Relaxed structures: Pnma IrSi(101) on P21/c Ba3P14(011)

4 cells of IrSi(101) on 1 of Ba3P14(011), with [010] along [100]; the film is strained by +0.7% and −1.8% in the plane and +0.8% along its normal. The learned potential PET-MAD placed the film on the substrate, for up to three pairs of terminations. DFT then relaxed up to 6 Å on each side of the interface, with the rest of the substrate held and the rest of the film rigid, and the same atoms of each slab alone.

The interface (18 Ba, 48 Ir, 84 P and 48 Si atoms), relaxed in r2SCAN+rVV10:
198
Lattice="6.5364 0 0 -0.0787 16.3874 0 0 0 51.2" pbc="T T F"
P 4.071 11.385 6.606
P 2.618 12.715 7.414
Ba 1.802 9.456 8.076
P 5.427 11.335 8.316
P 5.768 13.468 8.7
P 3.735 14.065 8.804
P 0.5 6.123 9.143
P 2.545 6.594 9.641
P 2.622 12.314 9.699
P 5.818 7.809 10.045
P 4.075 10.745 9.957
Ba 1.182 15.764 10.081
P 5.298 1.695 10.519
P 6.01 5.808 11.107
P 0.719 9.046 11.079
Ba 3.244 4.07 11.623
P 2.201 7.535 11.605
P 4.102 0.326 11.746
Ba 6.396 12.137 11.672
P 0.238 2.201 12.005
P 5.551 15.292 12.385
P 0.911 6.112 12.678
P 0.51 0.304 13.253
Ba 5.051 8.326 13.416
P 3.471 12.188 13.417
P 2.025 13.774 13.47
P 3.746 1.392 13.636
P 5.771 1.986 14.044
P 2.464 10.351 14.175
P 3.962 5.451 14.523
P 0.439 10.898 14.644
P 0.8 13.013 15.124
Ba 4.478 15.013 15.377
P 2.562 6.705 15.585
P 3.739 11.548 15.597
Ba 1.822 3.24 15.805
P 5.5 5.24 16.058
P 5.862 7.355 16.538
P 2.339 12.802 16.659
P 3.837 7.902 17.007
P 0.529 16.267 17.138
P 2.633 0.473 17.546
P 4.275 4.479 17.712
P 2.829 6.065 17.765
Ba 1.25 9.927 17.766
P 5.869 1.562 17.929
P 5.333 12.089 18.472
P 0.733 2.911 18.867
P 6.058 16.008 19.109
P 2.271 1.482 19.467
Ba 6.458 6.084 19.55
Ba 3.15 14.278 19.55
P 4.108 10.687 19.633
P 0.243 12.548 19.991
P 5.646 9.258 20.232
P 1.046 0.08 20.628
P 0.51 10.607 21.17
Ba 5.13 2.242 21.334
P 3.55 6.104 21.335
P 2.104 7.689 21.387
P 3.746 11.695 21.553
P 5.771 12.289 21.961
P 2.543 4.266 22.093
P 3.962 15.754 22.44
P 0.517 4.813 22.561
P 0.879 6.929 23.041
Ba 4.557 8.928 23.295
P 2.64 0.621 23.502
P 3.818 5.464 23.515
Ba 1.822 13.543 23.722
P 5.5 15.543 23.976
P 5.94 1.271 24.456
P 2.417 6.717 24.577
P 3.915 1.818 24.924
P 0.608 10.183 25.056
P 2.633 10.776 25.464
P 4.275 14.782 25.63
Ba 1.328 3.843 25.683
P 2.829 16.368 25.682
P 5.87 11.86 25.844
P 5.594 6.048 26.506
P 0.726 13.242 26.763
P 6.145 9.921 27.061
P 2.257 11.807 27.374
P 4.236 4.664 27.542
Ba 3.163 8.086 27.502
Ba -0.079 16.355 27.471
P 5.641 3.04 28.046
P 0.499 6.231 28.087
P 1.076 10.396 28.563
P 2.557 15.479 28.962
P 0.565 4.172 29.128
Ba 5.035 12.554 29.075
P 3.969 5.609 29.508
P 4.495 15.713 29.956
P 6.032 5.916 30.077
Ba 3.374 2.538 30.361
P 0.967 15.341 30.444
P 0.964 13.291 31.301
P 3.132 12.932 31.669
P 2.079 0.035 31.994
P 3.862 15.206 31.996
Si 1.569 9.774 33.331
Si 4.795 9.929 33.284
Si 4.919 1.653 33.359
Si 1.559 1.917 33.358
Si 4.815 5.371 33.585
Si 1.295 13.551 33.597
Ir 3.06 11.77 33.702
Si 1.6 5.164 33.831
Ir 3.373 3.422 33.909
Ir 6.346 3.493 33.9
Ir 4.76 7.674 34.041
Ir -0.002 11.54 34.025
Ir 4.876 15.733 33.984
Ir 1.408 15.864 34.118
Ir 1.616 7.54 34.155
Si 4.834 13.296 34.177
Ir 3.356 5.676 35.627
Ir 6.33 5.76 35.578
Ir 2.984 13.945 35.586
Ir 4.898 1.599 35.733
Ir 1.537 1.785 35.722
Si 6.435 8.23 35.745
Ir 1.703 9.932 35.708
Ir 4.665 9.994 35.666
Ir 0.016 13.925 35.684
Si 3.22 8.076 35.822
Si 3.108 16.354 35.83
Si 6.441 16.322 35.955
Si 3.23 3.428 36.405
Si 6.457 3.504 36.369
Si 6.458 11.58 36.427
Si 3.148 11.727 36.416
Si 1.562 5.417 37.303
Si 4.771 13.623 37.327
Si 4.86 5.348 37.443
Si 1.524 13.519 37.461
Si 1.591 0.734 37.933
Si 1.566 8.848 37.894
Si 4.818 8.925 37.887
Si 4.856 0.622 37.955
Ir 1.555 3.133 38.132
Ir 4.869 3.061 38.137
Ir 3.239 7.139 38.086
Ir 6.423 7.181 38.06
Ir 4.786 11.316 38.127
Ir -0.061 15.327 38.141
Ir 3.09 15.335 38.096
Ir 1.555 11.254 38.174
Ir 3.221 1.188 39.81
Ir 6.489 1.188 39.81
Ir 1.567 5.301 39.847
Ir 4.835 5.301 39.847
Ir 3.182 9.382 39.81
Ir 6.45 9.382 39.81
Ir 1.528 13.495 39.847
Ir 4.796 13.495 39.847
Si 3.203 3.594 40.044
Si 6.471 3.594 40.044
Si 3.164 11.787 40.044
Si 6.432 11.787 40.044
Si 3.193 7.087 40.578
Si 6.461 7.087 40.578
Si 3.154 15.28 40.578
Si 6.422 15.28 40.578
Si 1.584 0.793 41.541
Si 4.853 0.793 41.541
Si 1.545 8.986 41.541
Si 4.813 8.986 41.541
Si 1.574 4.297 42.143
Si 4.842 4.297 42.143
Si 1.534 12.491 42.143
Si 4.803 12.491 42.143
Ir 3.217 2.521 42.228
Ir 6.485 2.521 42.228
Ir 3.177 10.714 42.228
Ir 6.445 10.714 42.228
Ir 1.561 6.711 42.291
Ir 4.829 6.711 42.291
Ir 1.522 14.905 42.291
Ir 4.79 14.905 42.291
Ir 3.204 4.823 43.844
Ir 6.472 4.823 43.844
Ir 3.165 13.017 43.844
Ir 6.433 13.017 43.844
Ir 1.587 0.792 43.986
Ir 4.856 0.792 43.986
Ir 1.548 8.985 43.986
Ir 4.816 8.985 43.986
Si 3.189 7.166 44.164
Si 6.457 7.166 44.164
Si 3.15 15.359 44.164
Si 6.418 15.359 44.164
Si 3.226 2.561 44.607
Si 6.495 2.561 44.607
Si 3.187 10.755 44.607
Si 6.455 10.755 44.607

The strained slab of Pnma IrSi(101) alone (48 Ir and 48 Si atoms), relaxed in r2SCAN+rVV10:
96
Lattice="6.5364 0 0 -0.0787 16.3874 0 0 0 25.6" pbc="T T F"
Si 4.851 1.604 7.143
Si 1.543 9.797 7.143
Si 1.582 1.564 7.161
Si 4.812 9.758 7.161
Si 1.577 5.204 7.563
Si 4.845 5.16 7.636
Si 1.537 13.353 7.636
Si 4.805 13.397 7.563
Ir 3.185 3.359 7.739
Ir 6.517 3.36 7.739
Ir 3.21 11.553 7.739
Ir 6.414 11.553 7.739
Ir 1.562 7.557 7.937
Ir 4.791 15.751 7.937
Ir 4.83 7.523 7.97
Ir 1.522 15.717 7.97
Ir 4.861 1.692 9.534
Ir 3.167 5.65 9.452
Ir -0.022 5.651 9.451
Ir 1.552 9.886 9.534
Ir 3.206 13.845 9.451
Ir 6.396 13.844 9.452
Ir 1.589 1.667 9.552
Si 3.183 8.073 9.629
Si 6.468 8.074 9.629
Ir 4.819 9.86 9.552
Si 3.16 16.268 9.629
Si 6.412 16.266 9.629
Si 3.214 3.394 10.21
Si 6.493 3.396 10.21
Si 3.186 11.589 10.21
Si 6.443 11.589 10.21
Si 1.572 5.295 11.231
Si 4.84 5.315 11.195
Si 1.533 13.509 11.195
Si 4.801 13.489 11.231
Si 1.6 0.61 11.736
Si 4.869 0.632 11.73
Si 1.561 8.826 11.73
Si 4.829 8.803 11.736
Ir 3.186 7.085 11.908
Ir 6.478 7.085 11.908
Ir 3.171 15.279 11.907
Ir 6.415 15.278 11.908
Ir 1.585 3.025 11.977
Ir 4.853 3.039 11.966
Ir 1.546 11.233 11.966
Ir 4.813 11.218 11.977
Ir 3.228 1.126 13.627
Ir 6.496 1.126 13.627
Ir 3.189 9.319 13.627
Ir 6.457 9.319 13.627
Ir 1.574 5.239 13.665
Ir 4.843 5.239 13.665
Ir 1.535 13.432 13.665
Ir 4.803 13.432 13.665
Si 3.21 3.531 13.862
Si 6.479 3.531 13.862
Si 3.171 11.725 13.862
Si 6.439 11.725 13.862
Si 3.2 7.024 14.395
Si 6.468 7.024 14.395
Si 3.161 15.218 14.395
Si 6.429 15.218 14.395
Si 1.591 0.73 15.358
Si 4.86 0.73 15.358
Si 1.552 8.924 15.358
Si 4.82 8.924 15.358
Ir 3.224 2.458 16.045
Ir 6.492 2.458 16.045
Si 1.581 4.234 15.96
Si 4.849 4.234 15.96
Ir 3.184 10.652 16.045
Ir 6.452 10.652 16.045
Si 1.542 12.428 15.96
Si 4.81 12.428 15.96
Ir 1.568 6.649 16.109
Ir 4.836 6.649 16.109
Ir 1.529 14.842 16.109
Ir 4.797 14.842 16.109
Ir 3.211 4.761 17.661
Ir 6.479 4.761 17.661
Ir 3.172 12.954 17.661
Ir 6.44 12.954 17.661
Ir 1.595 0.729 17.803
Ir 4.863 0.729 17.803
Ir 1.555 8.923 17.803
Ir 4.823 8.923 17.803
Si 3.196 7.103 17.981
Si 6.464 7.103 17.981
Si 3.157 15.297 17.981
Si 6.425 15.297 17.981
Si 3.233 2.498 18.424
Si 6.502 2.498 18.424
Si 3.194 10.692 18.424
Si 6.462 10.692 18.424
